Relaxed structures: F-43m InAs(110) on Pm-3m Sr3BiN(110)

3 cells of InAs(110) on 2 of Sr3BiN(110), with [1-1-2] along [1-10]; the film is strained by −1.2% and −1.2% in the plane and +1.0% along its normal. The learned potential PET-MAD placed the film on the substrate, for up to three pairs of terminations. DFT then relaxed up to 6 Å on each side of the interface, with the rest of the substrate held and the rest of the film rigid, and the same atoms of each slab alone.

The interface (33 As, 12 Bi, 33 In, 12 N and 36 Sr atoms), relaxed in r2SCAN+rVV10:
126
Lattice="0 7.3668 0 -10.4183 0 0 0 0 60.48" pbc="T T F"
Sr -7.814 2.093 7.516
Sr -2.604 2.093 7.516
Sr -10.416 7.148 8.839
Sr -5.206 7.148 8.839
N -7.817 0.215 8.909
N -2.608 0.215 8.909
Bi -5.208 3.574 9.047
Bi 0.001 3.574 9.047
Sr -7.811 5.397 10.576
Sr -2.602 5.397 10.576
Sr -7.813 1.712 10.925
Sr -2.604 1.712 10.925
Bi -5.209 0 12.602
Bi 0 0 12.602
N -7.814 3.683 12.602
Sr -5.209 3.683 12.602
N -2.605 3.683 12.602
Sr 0 3.683 12.602
Sr -7.814 1.842 14.444
Sr -2.605 1.842 14.444
Sr -7.814 5.525 14.444
Sr -2.605 5.525 14.444
N -7.814 0 16.285
Sr -5.209 0 16.285
N -2.605 0 16.285
Sr 0 0 16.285
Bi -5.209 3.683 16.285
Bi 0 3.683 16.285
Sr -7.814 1.842 18.127
Sr -2.605 1.842 18.127
Sr -7.814 5.525 18.127
Sr -2.605 5.525 18.127
Bi -5.209 0 19.969
Bi 0 0 19.969
N -7.814 3.683 19.969
Sr -5.209 3.683 19.969
N -2.605 3.683 19.969
Sr 0 3.683 19.969
Sr -7.814 1.842 21.811
Sr -2.605 1.842 21.811
Sr -7.814 5.525 21.811
Sr -2.605 5.525 21.811
N -2.57 0.007 23.637
Sr -0.001 0.022 23.609
Sr -5.188 0.055 23.637
Bi -5.191 3.634 23.587
N -7.844 0.001 23.664
Bi 0 3.64 23.672
Sr -7.724 5.306 25.254
Sr -2.657 5.407 25.383
Sr -7.781 1.7 25.695
Sr -2.587 1.754 25.682
Bi -5.088 7.299 27.112
N -7.797 3.847 27.224
N -2.642 3.826 27.259
Bi -0.058 7.224 27.446
Sr -5.207 3.388 27.527
Sr -10.366 3.494 27.558
Sr -7.581 5.836 28.594
Sr -2.627 5.523 28.938
In -0.162 0.456 30.474
As -1.212 2.923 30.667
As -4.998 4.939 30.822
As -7.968 0.402 30.928
In -3.762 2.638 31.206
In -7.33 5.43 31.895
As -1.229 6.429 32.791
In -0.599 3.865 33.038
In -3.847 6.159 32.976
As -4.736 1.268 33.196
In -7.357 1.384 33.238
As -8.408 3.759 33.448
In -0.542 0.088 35.185
As -8.311 0.148 35.345
In -3.893 2.567 35.335
As -1.295 2.623 35.275
As -4.717 5.059 35.252
In -7.33 5.102 35.435
In -7.402 1.348 37.479
As -4.784 1.368 37.479
As -8.257 3.824 37.479
In -0.457 3.803 37.479
In -3.929 6.259 37.479
As -1.311 6.279 37.479
As -8.257 0.14 39.654
In -0.457 0.12 39.654
In -3.929 2.576 39.654
As -1.311 2.596 39.654
In -7.402 5.031 39.654
As -4.784 5.051 39.654
In -7.402 1.348 41.828
As -4.784 1.368 41.829
As -8.257 3.824 41.829
In -0.457 3.803 41.828
In -3.929 6.259 41.828
As -1.311 6.279 41.829
As -8.257 0.14 44.004
In -0.457 0.12 44.003
In -3.929 2.576 44.003
As -1.311 2.596 44.004
In -7.402 5.031 44.003
As -4.784 5.051 44.004
In -7.402 1.348 46.178
As -4.784 1.368 46.179
As -8.257 3.824 46.179
In -0.457 3.803 46.178
In -3.929 6.259 46.178
As -1.311 6.279 46.179
In -0.442 0.14 48.316
In -3.915 2.596 48.316
In -7.388 5.051 48.316
As -8.236 0.168 48.378
As -1.29 2.624 48.378
As -4.763 5.08 48.378
As -4.785 1.366 50.487
As -8.258 3.822 50.487
As -1.312 6.277 50.487
In -7.405 1.345 50.614
In -0.459 3.8 50.614
In -3.932 6.256 50.614
In -0.204 0.489 52.217
In -3.676 2.944 52.217
In -7.149 5.4 52.217
As -8.132 0.325 52.957
As -1.186 2.78 52.957
As -4.659 5.236 52.957

The strained slab of F-43m InAs(110) alone (33 As and 33 In atoms), relaxed in r2SCAN+rVV10:
66
Lattice="0 7.3668 0 -10.4183 0 0 0 0 35.84" pbc="T T F"
As -8.105 0.339 6.788
As -1.16 2.795 6.788
As -4.633 5.25 6.788
In -0.172 0.508 7.529
In -3.645 2.964 7.529
In -7.118 5.42 7.529
In -7.38 1.358 9.125
In -0.434 3.813 9.125
In -3.907 6.269 9.125
As -4.758 1.384 9.268
As -8.23 3.839 9.268
As -1.285 6.295 9.268
As -8.209 0.191 11.368
In -0.414 0.163 11.432
In -3.887 2.618 11.433
As -1.263 2.647 11.368
In -7.36 5.074 11.432
As -4.736 5.102 11.368
In -7.374 1.367 13.57
As -4.755 1.388 13.571
As -8.228 3.843 13.571
In -0.428 3.823 13.57
In -3.901 6.279 13.57
As -1.283 6.299 13.571
In -0.428 0.14 15.745
As -8.228 0.16 15.746
In -3.901 2.595 15.745
As -1.283 2.616 15.746
In -7.374 5.051 15.745
As -4.755 5.071 15.746
In -7.374 1.367 17.92
As -4.755 1.388 17.921
As -8.228 3.843 17.921
In -0.428 3.823 17.92
In -3.901 6.279 17.92
As -1.283 6.299 17.921
In -0.428 0.14 20.095
As -8.228 0.16 20.095
In -3.901 2.595 20.095
As -1.283 2.616 20.095
In -7.374 5.051 20.095
As -4.755 5.071 20.095
In -7.374 1.367 22.27
As -4.755 1.388 22.27
As -8.228 3.843 22.27
In -0.428 3.823 22.27
In -3.901 6.279 22.27
As -1.283 6.299 22.27
In -0.414 0.16 24.407
In -3.887 2.616 24.407
In -7.359 5.071 24.407
As -8.207 0.188 24.469
As -1.262 2.644 24.469
As -4.735 5.099 24.469
As -4.756 1.386 26.578
As -8.229 3.841 26.578
As -1.284 6.297 26.578
In -7.377 1.365 26.706
In -0.431 3.82 26.706
In -3.904 6.276 26.706
In -0.175 0.509 28.309
In -3.648 2.964 28.309
In -7.121 5.42 28.309
As -8.104 0.345 29.049
As -1.158 2.8 29.049
As -4.631 5.256 29.049
